Relaxed structures from a DFT study of these cases:
- the reaction Ni* + Cl* + HI(g) → NiI* + HCl(g) at a top Ni atom (originally bonded to 5 Cl) on NiCl2(10-14)
- the reaction NiI* + Cl* → Ni vacancy + NiClI(g) at a top Ni atom (originally bonded to 5 Cl) on NiCl2(10-14)
- the reaction Ni* + 2 Cl* → Ni vacancy + NiCl2(g) at a top Ni atom (originally bonded to 5 Cl) on NiCl2(10-14)
- the reaction Ni* + 2 Cl* + HI(g) → Ni vacancy + NiClI(g) + HCl(g) at a top Ni atom (originally bonded to 5 Cl) on NiCl2(10-14)
- the etch reaction NiCl2(s) + HI(g) → NiClI(g) + HCl(g) of bulk NiCl2 (R-3m)
- a top Ni atom (originally bonded to 5 Cl) carrying 1 I (the surface has 1 Cl fewer) on NiCl2(10-14)

They can include metastable forms and reference structures, such as a clean host or a free molecule. Learned potentials proposed many of the starting structures, and made any amorphous part.

A slab (47 Cl, 1 I and 24 Ni atoms, net moment 48 μB), relaxed in r2SCAN+rVV10 with the first 18 atoms held:
72
Lattice="12.4831 0 0 -4.6805 11.5724 0 0 0 27.5" pbc="T T F"
Cl 9.55 1.821 6
Cl 6.689 3.749 6
Cl 3.828 5.678 6
Cl 0.968 7.607 6
Cl -1.893 9.536 6
Cl 7.73 11.464 6
Cl 4.924 1.132 6.312
Cl 2.064 3.06 6.312
Cl -0.797 4.989 6.312
Cl 8.825 6.918 6.312
Cl 5.965 8.847 6.312
Cl 3.104 10.775 6.312
Ni 7.295 1.563 6.384
Ni 4.435 3.492 6.384
Ni 1.574 5.42 6.384
Ni -1.287 7.349 6.384
Ni 8.336 9.278 6.384
Ni 5.475 11.207 6.384
Ni 4.865 1.048 8.721
Cl 7.212 1.45 8.688
Ni 2.034 2.997 8.734
Cl 4.387 3.397 8.702
Ni -0.843 4.922 8.736
Cl 1.518 5.334 8.703
Ni 8.778 6.866 8.735
Cl -1.347 7.265 8.703
Ni 5.908 8.761 8.721
Cl 8.268 9.197 8.702
Ni 3.036 10.671 8.709
Cl 5.401 11.087 8.689
Cl 2.525 0.661 8.796
Cl -0.303 2.594 8.795
Cl 9.28 4.551 8.792
Cl 6.43 6.446 8.797
Cl 3.555 8.348 8.764
Cl 0.686 10.285 8.764
Cl 4.869 0.997 11.118
Cl 2.038 2.956 11.133
Cl -0.877 4.873 11.125
Cl 8.739 6.855 11.134
Cl 5.859 8.743 11.116
Cl 2.984 10.597 11.102
Ni 2.523 0.619 11.197
I 9.612 1.918 11.207
Ni -0.303 2.548 11.205
Ni 9.239 4.532 11.204
Cl 4.038 5.978 11.222
Ni 6.39 6.428 11.198
Cl 1.153 7.882 11.202
Ni 3.512 8.293 11.16
Cl -1.693 9.842 11.222
Ni 0.651 10.223 11.161
Cl 0.19 0.196 11.284
Cl 6.876 4.107 11.286
Ni 3.981 5.916 13.546
Ni 1.112 7.821 13.525
Ni -1.729 9.766 13.547
Ni 0.127 0.168 13.618
Cl 2.503 0.563 13.608
Cl -0.346 2.535 13.626
Ni 6.871 4.042 13.622
Cl 9.24 4.489 13.627
Cl 6.347 6.39 13.609
Cl 3.478 8.269 13.571
Cl 0.639 10.182 13.573
Ni 9.754 2.124 13.779
Cl 1.728 5.644 13.93
Cl -1.136 7.577 13.935
Cl 4.612 3.755 13.986
Cl 8.514 9.536 13.98
Cl 7.499 1.913 14.235
Cl 5.721 11.526 14.235

A slab (47 Cl, 1 I and 24 Ni atoms, net moment 48 μB), relaxed in r2SCAN+rVV10 with the first 18 atoms held:
72
Lattice="12.4831 0 0 -4.6805 11.5724 0 0 0 27.5" pbc="T T F"
Cl 9.55 1.821 6
Cl 6.689 3.749 6
Cl 3.828 5.678 6
Cl 0.968 7.607 6
Cl -1.893 9.536 6
Cl 7.73 11.464 6
Cl 4.924 1.132 6.312
Cl 2.064 3.06 6.312
Cl -0.797 4.989 6.312
Cl 8.825 6.918 6.312
Cl 5.965 8.847 6.312
Cl 3.104 10.775 6.312
Ni 7.295 1.563 6.384
Ni 4.435 3.492 6.384
Ni 1.574 5.42 6.384
Ni -1.287 7.349 6.384
Ni 8.336 9.278 6.384
Ni 5.475 11.207 6.384
Ni 4.866 1.046 8.714
Cl 7.229 1.46 8.701
Ni 1.999 2.968 8.723
Cl 4.357 3.384 8.701
Ni -0.86 4.895 8.724
Cl 1.498 5.308 8.702
Cl 6.416 6.436 8.747
Ni 8.768 6.831 8.716
Cl -1.358 7.239 8.701
Cl 3.558 8.363 8.741
Ni 5.909 8.764 8.714
Cl 8.266 9.176 8.701
Cl 0.699 10.291 8.748
Ni 3.049 10.693 8.712
Cl 5.409 11.102 8.702
Cl 2.51 0.642 8.761
Cl -0.351 2.563 8.776
Cl 9.276 4.495 8.762
Cl 4.832 0.983 11.101
Cl 1.958 2.904 11.115
Cl -0.902 4.831 11.113
Cl 4.011 5.953 11.144
Ni 6.37 6.374 11.136
Cl 8.72 6.777 11.101
Cl 1.155 7.878 11.143
Ni 3.508 8.289 11.126
Cl 5.856 8.698 11.103
Ni 0.66 10.224 11.136
Cl 3.009 10.619 11.1
Cl 0.12 0.157 11.221
Ni 2.481 0.58 11.154
Cl 9.72 2.096 11.221
Ni -0.397 2.498 11.177
Cl 6.869 4.042 11.168
Ni 9.229 4.445 11.154
Cl -1.69 9.814 11.169
Ni 0.13 0.054 13.55
Ni 9.623 2.071 13.549
Ni 6.783 3.979 13.486
Ni 3.924 5.842 13.463
Cl 6.293 6.316 13.547
Ni 1.084 7.756 13.461
Cl 3.436 8.18 13.537
Ni -1.713 9.708 13.487
Cl 0.637 10.132 13.545
Cl 2.477 0.511 13.562
Cl -0.45 2.42 13.57
Cl 9.167 4.418 13.56
Cl 1.672 5.564 13.831
Cl 7.357 1.815 13.896
Cl 4.532 3.679 13.864
Cl -1.149 7.509 13.866
Cl 8.546 9.43 13.893
I 5.473 11.203 14.273

A slab (47 Cl, 1 I and 24 Ni atoms, net moment 48 μB), relaxed in r2SCAN+rVV10 with the first 18 atoms held:
72
Lattice="12.4831 0 0 -4.6805 11.5724 0 0 0 27.5" pbc="T T F"
Cl 9.55 1.821 6
Cl 6.689 3.749 6
Cl 3.828 5.678 6
Cl 0.968 7.607 6
Cl -1.893 9.536 6
Cl 7.73 11.464 6
Cl 4.924 1.132 6.312
Cl 2.064 3.06 6.312
Cl -0.797 4.989 6.312
Cl 8.825 6.918 6.312
Cl 5.965 8.847 6.312
Cl 3.104 10.775 6.312
Ni 7.295 1.563 6.384
Ni 4.435 3.492 6.384
Ni 1.574 5.42 6.384
Ni -1.287 7.349 6.384
Ni 8.336 9.278 6.384
Ni 5.475 11.207 6.384
Ni 4.864 1.042 8.716
Cl 7.226 1.458 8.703
Ni 2.005 2.972 8.722
Cl 4.36 3.382 8.7
Ni -0.858 4.903 8.723
Cl 1.503 5.313 8.702
Cl 6.415 6.433 8.746
Ni 8.767 6.829 8.717
Cl -1.359 7.243 8.7
Cl 3.558 8.362 8.747
Ni 5.907 8.762 8.717
Cl 8.263 9.173 8.702
Cl 0.696 10.287 8.746
Ni 3.047 10.691 8.714
Cl 5.407 11.101 8.703
Cl 2.509 0.643 8.759
Cl -0.343 2.576 8.778
Cl 9.279 4.496 8.763
Cl 4.82 0.968 11.105
Cl 1.983 2.91 11.114
Cl 6.855 4.021 11.147
Cl -0.905 4.857 11.114
Ni 6.365 6.363 11.134
Cl 8.712 6.762 11.106
Ni 3.515 8.3 11.136
Cl 5.864 8.692 11.104
Cl -1.705 9.794 11.147
Ni 0.652 10.215 11.134
Cl 3 10.624 11.1
Cl 0.12 0.2 11.218
Ni 2.477 0.568 11.157
Cl 9.764 2.109 11.217
Ni -0.367 2.541 11.184
Ni 9.219 4.434 11.157
Cl 4.006 5.959 11.158
Cl 1.161 7.876 11.157
Ni 9.583 1.966 13.533
Ni 6.75 3.905 13.463
Ni 3.948 5.867 13.479
Cl 6.295 6.279 13.545
Ni 1.096 7.789 13.478
Cl 3.467 8.227 13.54
Ni -1.77 9.651 13.465
Cl 0.6 10.119 13.543
Ni -4.628 11.552 13.534
Cl 2.457 0.409 13.565
Cl 9.08 4.359 13.563
Cl 7.327 1.701 13.84
Cl 8.454 9.363 13.84
Cl 5.56 11.328 13.803
Cl 4.504 3.665 13.857
Cl 1.71 5.623 13.898
Cl -1.155 7.478 13.855
I -0.333 2.591 13.958

A molecule (1 Cl, 1 I and 1 Ni atoms, net moment 2 μB), relaxed in r2SCAN+rVV10:
3
pbc="F F F"
Ni 0.003 0.085 0.054
Cl 0.079 1.816 1.151
I -0.083 -1.9 -1.205
